Relaxed surfaces of Sc2GeOs3 (R-3m)

Miller indices refer to the conventional cell with roughly a = 5.3 Å, c = 12.2 Å. A slab's termination, or an adsorbate's site, needn't be the most stable one. Unless it was free, the lattice is the bulk crystal's, which may come from another functional.

A (0001) slab (3 Ge, 9 Os and 6 Sc atoms, net moment 1.8 μB), relaxed in r2SCAN with the first 8 atoms held:
18
Lattice="5.2823 0 0 -2.6412 4.5746 0 0 0 26.6619" pbc="T T F"
Sc 2.641 1.525 11.008
Ge 0 3.05 11.552
Sc 0 0 12.096
Os 2.641 0 13.603
Os -1.321 2.287 13.603
Os 1.321 2.287 13.603
Sc 0 0 15.11
Ge 2.641 1.525 15.654
Ge 0 0 7.476
Sc 2.641 1.525 8.078
Os 0 1.565 9.455
Os -1.286 3.792 9.455
Os 1.286 3.792 9.455
Sc 0 3.05 16.102
Os 1.287 0.743 17.698
Os 3.995 0.743 17.698
Os 2.641 3.088 17.698
Sc 0 3.05 18.956

A (0001) slab (6 Ge, 18 Os and 12 Sc atoms, net moment 2 μB), relaxed in r2SCAN:
36
Lattice="5.2823 0 0 0 9.1493 0 0 0 27.206" pbc="T T F"
Ge 0 9.112 7.528
Sc 2.641 1.301 8.091
Sc 0 5.981 8.234
Os 0 1.618 9.427
Os 1.394 3.772 9.469
Os 3.889 3.772 9.469
Os 1.353 8.307 9.51
Os 3.929 8.307 9.51
Os 2.641 6.018 9.573
Sc 2.641 1.498 11.009
Sc 0 6.108 11.11
Ge 0 3.092 11.532
Ge 2.641 7.584 11.607
Sc 0 0.019 12.024
Sc 2.641 4.55 12.107
Os 2.641 0 13.603
Os 1.3 2.254 13.565
Os 3.983 2.254 13.565
Os 0 4.575 13.603
Os 1.3 6.895 13.641
Os 3.983 6.895 13.641
Sc 2.641 4.599 15.099
Sc 0 9.13 15.182
Ge 2.641 1.565 15.599
Ge 0 6.057 15.674
Sc 0 3.042 16.096
Sc 2.641 7.651 16.197
Os 2.641 3.132 17.633
Os 1.353 0.842 17.696
Os 3.929 0.842 17.696
Os 1.394 5.377 17.737
Os 3.889 5.377 17.737
Os 0 7.531 17.779
Sc 0 3.169 18.972
Sc 2.641 7.849 19.115
Ge 0 0.037 19.678
